Relaxed structures: P-3m1 BaMg2P2(0001) on P63/mmc MoSe2(0001)

4 cells of BaMg2P2(0001) on 7 of MoSe2(0001), with [2-1-10] along [5-4-10]; the film is strained by +0.7% and +0.7% in the plane and −0.3% along its normal. The learned potential PET-MAD placed the film on the substrate, for up to three pairs of terminations. DFT then relaxed up to 6 Å on each side of the interface, with the rest of the substrate held and the rest of the film rigid, and the same atoms of each slab alone.

The interface (12 Ba, 24 Mg, 28 Mo, 24 P and 56 Se atoms), relaxed in r2SCAN+rVV10:
144
Lattice="-1.655 8.5995 0 -6.6199 -5.733 0 0 0 60.48" pbc="T T F"
Se -6.615 -1.911 7.046
Se -3.305 -1.911 7.046
Se -4.96 0.955 7.046
Se -1.65 0.955 7.046
Se -6.615 3.822 7.046
Se -3.305 3.822 7.046
Se -1.65 6.688 7.046
Mo -6.617 -3.823 8.7
Mo -4.962 -0.956 8.7
Mo -1.652 -0.956 8.7
Mo -6.617 1.91 8.7
Mo -3.307 1.91 8.7
Mo -4.962 4.777 8.7
Mo -1.652 4.777 8.7
Se -6.617 -1.912 10.349
Se -3.307 -1.912 10.349
Se -4.962 0.954 10.349
Se -1.653 0.954 10.349
Se -6.617 3.821 10.349
Se -3.308 3.821 10.349
Se -1.653 6.687 10.349
Se -6.62 -3.822 13.634
Se -4.965 -0.955 13.634
Se -1.655 -0.956 13.634
Se -6.62 1.911 13.634
Se -3.31 1.911 13.634
Se -4.965 4.777 13.634
Se -1.655 4.777 13.634
Mo -6.62 -1.911 15.293
Mo -3.31 -1.911 15.293
Mo -4.965 0.956 15.293
Mo -1.655 0.955 15.293
Mo -6.62 3.822 15.293
Mo -3.31 3.822 15.293
Mo -1.655 6.689 15.293
Se -6.62 -3.822 16.953
Se -4.965 -0.955 16.953
Se -1.655 -0.956 16.953
Se -6.62 1.911 16.953
Se -3.31 1.911 16.953
Se -4.965 4.777 16.953
Se -1.655 4.777 16.953
Se -6.62 -1.911 20.197
Se -3.31 -1.911 20.197
Se -4.965 0.956 20.197
Se -1.655 0.955 20.197
Se -6.62 3.822 20.197
Se -3.31 3.822 20.197
Se -1.655 6.689 20.197
Mo -6.62 -3.822 21.856
Mo -4.965 -0.955 21.856
Mo -1.655 -0.956 21.856
Mo -6.62 1.911 21.856
Mo -3.31 1.911 21.856
Mo -4.965 4.777 21.856
Mo -1.655 4.777 21.856
Se -6.62 -1.911 23.515
Se -3.31 -1.911 23.515
Se -4.965 0.956 23.515
Se -1.655 0.955 23.515
Se -6.62 3.822 23.515
Se -3.31 3.822 23.515
Se -1.655 6.689 23.515
Se -4.955 -0.94 26.72
Se -3.295 1.928 26.746
Se -4.954 4.788 26.745
Se -1.649 4.795 26.747
Se -6.601 -3.814 26.753
Se -1.642 -0.929 26.755
Se -6.62 1.922 26.756
Mo -6.6 -1.893 28.388
Mo -3.309 -1.89 28.387
Mo -4.955 0.958 28.389
Mo -1.645 0.983 28.413
Mo -6.597 3.832 28.412
Mo -3.301 3.836 28.403
Mo -1.655 6.695 28.415
Se -4.955 -0.941 30.038
Se -6.587 -3.795 30.068
Se -1.666 -0.928 30.067
Se -6.609 1.903 30.068
Se -3.313 1.923 30.067
Se -4.95 4.807 30.066
Se -1.637 4.781 30.068
Mg -5.751 -3.3 32.864
Mg -2.388 -0.431 32.861
Mg -6.555 1.05 32.861
Mg -3.238 3.888 32.873
P -4.896 -0.893 33.489
P -1.599 1.968 33.514
P -5.722 3.418 33.513
P -2.404 6.267 33.522
Ba -6.55 -5.667 35.635
Ba -3.239 -2.796 35.629
Ba -7.373 -1.371 35.63
Ba -4.073 1.499 35.63
P -5.723 -3.277 37.725
P -2.413 -0.411 37.725
P -6.55 1.022 37.725
P -3.24 3.889 37.725
Mg -4.895 -0.889 38.484
Mg -1.585 1.977 38.484
Mg -5.722 3.411 38.484
Mg -2.412 6.277 38.484
Mg -5.723 -3.279 40.338
Mg -2.413 -0.412 40.338
Mg -6.55 1.021 40.338
Mg -3.241 3.887 40.338
P -4.895 -0.89 41.097
P -1.585 1.977 41.097
P -5.722 3.41 41.097
P -2.413 6.276 41.097
Ba -6.551 -5.667 43.189
Ba -3.241 -2.801 43.189
Ba -7.378 -1.368 43.189
Ba -4.068 1.499 43.189
P -5.723 -3.277 45.281
P -2.413 -0.411 45.281
P -6.55 1.022 45.281
P -3.24 3.889 45.281
Mg -4.895 -0.889 46.039
Mg -1.585 1.977 46.039
Mg -5.722 3.411 46.039
Mg -2.412 6.277 46.039
Mg -5.723 -3.279 47.893
Mg -2.413 -0.412 47.893
Mg -6.55 1.021 47.893
Mg -3.241 3.887 47.893
P -4.895 -0.89 48.652
P -1.585 1.977 48.652
P -5.722 3.41 48.652
P -2.413 6.276 48.652
Ba -6.551 -5.667 50.725
Ba -3.241 -2.801 50.725
Ba -7.378 -1.367 50.725
Ba -4.069 1.499 50.725
P -5.725 -3.279 52.891
P -2.415 -0.413 52.891
P -6.553 1.02 52.891
P -3.243 3.887 52.891
Mg -4.899 -0.887 53.435
Mg -1.589 1.979 53.435
Mg -5.727 3.412 53.435
Mg -2.417 6.279 53.435

The strained slab of P-3m1 BaMg2P2(0001) alone (12 Ba, 24 Mg and 24 P atoms), relaxed in r2SCAN+rVV10:
60
Lattice="-1.655 8.5995 0 -6.6199 -5.733 0 0 0 33.6" pbc="T T F"
Mg -5.72 -3.277 6.528
Mg -2.41 -0.411 6.528
Mg -6.547 1.022 6.528
Mg -3.238 3.889 6.528
P -4.893 -0.889 7.087
P -1.583 1.978 7.087
P -5.72 3.411 7.087
P -2.41 6.277 7.087
Ba -6.545 -5.663 9.244
Ba -3.236 -2.797 9.244
Ba -7.373 -1.363 9.244
Ba -4.063 1.503 9.244
P -5.717 -3.273 11.337
P -2.407 -0.407 11.337
P -6.544 1.027 11.337
P -3.234 3.893 11.337
Mg -4.889 -0.885 12.096
Mg -1.579 1.982 12.096
Mg -5.717 3.415 12.096
Mg -2.407 6.281 12.096
Mg -5.717 -3.275 13.95
Mg -2.407 -0.408 13.95
Mg -6.545 1.025 13.95
Mg -3.235 3.891 13.95
P -4.889 -0.886 14.709
P -1.579 1.981 14.709
P -5.717 3.414 14.709
P -2.407 6.28 14.709
Ba -6.545 -5.663 16.801
Ba -3.235 -2.797 16.801
Ba -7.372 -1.363 16.801
Ba -4.062 1.503 16.801
P -5.717 -3.273 18.892
P -2.407 -0.407 18.892
P -6.544 1.027 18.892
P -3.234 3.893 18.892
Mg -4.889 -0.885 19.651
Mg -1.579 1.982 19.651
Mg -5.717 3.415 19.651
Mg -2.407 6.281 19.651
Mg -5.717 -3.275 21.505
Mg -2.407 -0.408 21.505
Mg -6.545 1.025 21.505
Mg -3.235 3.891 21.505
P -4.889 -0.886 22.264
P -1.579 1.981 22.264
P -5.717 3.414 22.264
P -2.407 6.28 22.264
Ba -6.545 -5.663 24.337
Ba -3.235 -2.797 24.337
Ba -7.373 -1.363 24.337
Ba -4.063 1.503 24.337
P -5.719 -3.275 26.502
P -2.409 -0.409 26.502
P -6.547 1.025 26.502
P -3.237 3.891 26.502
Mg -4.893 -0.883 27.047
Mg -1.583 1.983 27.047
Mg -5.721 3.417 27.047
Mg -2.411 6.283 27.047
